Relaxed structures: Pm-3m Cu3Au(111) on R-3m Ti5Al2C3(0001)

1 cell of Cu3Au(111) on 3 of Ti5Al2C3(0001), with [1-10] along [10-10]; the film is strained by +0.6% and +0.6% in the plane and −0.4% along its normal. The learned potential PET-MAD placed the film on the substrate, for up to three pairs of terminations. DFT then relaxed up to 6 Å on each side of the interface, with the rest of the substrate held and the rest of the film rigid, and the same atoms of each slab alone.

The interface (6 Al, 6 Au, 9 C, 18 Cu and 15 Ti atoms), relaxed in r2SCAN+rVV10:
54
Lattice="0 5.3017 0 -4.5914 -2.6509 0 0 0 40.32" pbc="T T F"
Al -4.586 0.882 6.761
Al -1.525 0.882 6.761
Al -3.055 3.533 6.761
Ti -3.06 0 8.991
Ti -4.59 2.65 8.991
Ti -1.53 2.65 8.991
C -4.59 -0.885 10.152
C -3.06 1.766 10.152
C -1.53 4.417 10.152
Ti -4.591 0.883 11.295
Ti -1.53 0.883 11.295
Ti -3.06 3.534 11.295
Al -3.061 0 13.544
Al 0 0 13.544
Al -1.53 2.651 13.544
Ti -3.061 -1.767 15.827
Ti -1.53 0.884 15.827
Ti 0 3.534 15.827
C -1.535 -0.882 16.903
C -3.065 1.769 16.903
C -0.004 1.769 16.902
Ti -3.067 0.004 18.19
Ti -0.006 0 18.183
Ti -1.533 2.651 18.19
C -3.064 -1.766 19.48
C -1.538 0.889 19.491
C -0.001 3.527 19.495
Ti -1.523 -0.875 20.54
Ti -0.002 1.734 20.552
Ti -3.089 1.794 20.553
Au -0.193 -0.106 22.766
Cu -2.503 1.098 22.936
Cu -0.351 2.574 22.948
Cu -2.54 3.78 22.872
Au -3.319 -0.186 25.043
Cu -1.004 1.136 25.041
Cu -3.31 2.479 25.026
Cu -0.991 3.868 25.037
Cu -4.072 -1.485 27.178
Cu -1.777 -0.154 27.18
Cu -4.062 1.169 27.174
Au -1.768 2.502 27.16
Cu -2.527 1.185 29.3
Cu -0.236 2.508 29.302
Cu -2.528 3.83 29.3
Au -0.232 5.158 29.303
Au -3.291 -0.145 31.414
Cu -1.003 1.196 31.425
Cu -3.276 2.506 31.427
Cu -1.004 3.819 31.427
Cu -4.087 -1.524 33.498
Cu -1.704 -0.145 33.498
Cu -4.085 1.232 33.499
Au -1.761 2.506 33.611

The strained slab of Pm-3m Cu3Au(111) alone (6 Au and 18 Cu atoms), relaxed in r2SCAN+rVV10:
24
Lattice="0 5.3017 0 -4.5914 -2.6509 0 0 0 24" pbc="T T F"
Au -0.279 5.116 6.647
Cu -2.547 1.188 6.732
Cu -0.338 2.464 6.736
Cu -2.546 3.739 6.736
Au -3.341 -0.188 8.813
Cu -1.041 1.132 8.811
Cu -3.348 2.464 8.811
Cu -1.041 3.796 8.808
Cu -4.094 -1.493 10.94
Cu -1.796 -0.165 10.938
Cu -4.094 1.161 10.937
Au -1.797 2.487 10.934
Cu -2.558 1.167 13.062
Cu -0.267 2.49 13.063
Cu -2.559 3.813 13.061
Au -0.263 5.141 13.064
Au -3.321 -0.162 15.175
Cu -1.034 1.178 15.186
Cu -3.307 2.488 15.188
Cu -1.034 3.801 15.188
Cu -4.118 -1.541 17.259
Cu -1.735 -0.162 17.259
Cu -4.116 1.214 17.26
Au -1.792 2.488 17.372

The interface (6 Al, 6 Au, 9 C, 18 Cu and 15 Ti atoms), relaxed in r2SCAN+rVV10:
54
Lattice="0 5.3017 0 -4.5914 -2.6509 0 0 0 40.32" pbc="T T F"
Ti -1.532 -0.883 6.856
Ti -3.062 1.768 6.856
Ti -0.001 1.768 6.856
C -3.061 0 7.902
C 0 0 7.902
C -1.531 2.651 7.902
Ti -3.063 -1.766 9.22
Ti -1.532 0.885 9.22
Ti -0.002 3.536 9.22
C -4.59 -0.883 10.5
C -1.53 -0.883 10.5
C -3.06 1.767 10.5
Ti -3.061 0 11.575
Ti 0 0 11.575
Ti -1.53 2.651 11.575
Al -3.061 -1.767 13.859
Al -1.53 0.884 13.859
Al 0 3.534 13.859
Ti -3.053 -0.006 16.121
Ti -4.588 2.641 16.121
Ti -1.522 2.644 16.12
C -4.582 -0.89 17.261
C -3.053 1.754 17.262
C -1.52 4.41 17.265
Ti -4.58 0.875 18.421
Ti -1.518 0.881 18.412
Ti -3.057 3.519 18.392
Al -2.956 -0.143 20.617
Al -4.562 -2.594 20.67
Al -1.623 2.704 20.687
Cu -3.3 -1.831 22.682
Cu -1.176 -0.59 22.728
Au -3.465 0.88 22.797
Cu -0.979 1.894 22.888
Cu -4.206 2.185 24.912
Au -1.845 3.401 24.92
Cu -4.116 -0.528 24.953
Cu -1.918 0.76 24.968
Cu -2.615 -0.557 27.084
Au -0.336 0.803 27.071
Cu -2.636 2.115 27.065
Cu -0.319 3.449 27.061
Cu -3.388 -1.845 29.204
Cu -1.087 -0.518 29.203
Au -3.384 0.805 29.206
Cu -1.088 2.128 29.203
Cu -4.155 -0.534 31.33
Cu -1.836 0.803 31.33
Cu -4.155 2.144 31.328
Au -1.851 3.454 31.316
Cu -2.645 -0.471 33.401
Cu -2.647 2.075 33.401
Cu -0.264 3.454 33.4
Au -0.321 0.803 33.513

The interface (6 Al, 6 Au, 9 C, 18 Cu and 15 Ti atoms), relaxed in r2SCAN+rVV10:
54
Lattice="0 5.3017 0 -4.5914 -2.6509 0 0 0 40.32" pbc="T T F"
Ti -3.063 -0.004 6.839
Ti -1.532 2.647 6.839
Ti -0.002 5.298 6.839
C -3.062 1.765 7.988
C -0.001 1.765 7.988
C -1.532 4.416 7.988
Ti -1.531 0.882 9.133
Ti -3.061 3.533 9.133
Ti -0.001 3.533 9.133
Al -3.061 0 11.391
Al 0 0 11.391
Al -1.53 2.651 11.391
Ti -3.061 -1.767 13.674
Ti -1.53 0.884 13.674
Ti 0 3.534 13.674
C -1.53 -0.884 14.753
C -3.061 1.767 14.753
C 0 1.767 14.753
Ti -3.058 0.001 16.043
Ti -0.001 0.004 16.041
Ti -1.527 2.652 16.042
C -3.059 -1.757 17.327
C -4.589 0.882 17.33
C -1.523 0.886 17.33
Ti -4.586 -0.879 18.421
Ti -3.06 1.779 18.388
Ti -1.525 4.418 18.408
Al -2.937 0.154 20.627
Al -4.547 2.569 20.68
Al -1.632 2.619 20.701
Cu -1.117 0.565 22.75
Cu -3.254 1.805 22.7
Au -3.39 -0.913 22.799
Cu -0.909 3.364 22.9
Cu -4.14 -2.204 24.923
Au -1.791 1.873 24.936
Cu -1.847 -0.787 24.975
Cu -4.056 0.495 24.964
Cu -2.554 0.543 27.091
Cu -0.26 1.843 27.077
Cu -2.574 3.178 27.082
Au -0.272 4.492 27.084
Au -3.321 -0.791 29.218
Cu -1.026 0.532 29.215
Cu -3.326 1.861 29.216
Cu -1.025 3.188 29.215
Cu -4.093 -2.13 31.342
Cu -1.773 -0.793 31.342
Cu -4.092 0.549 31.34
Au -1.788 1.859 31.329
Cu -2.585 0.48 33.413
Cu -0.201 1.859 33.413
Cu -2.583 3.235 33.414
Au -0.258 4.51 33.526
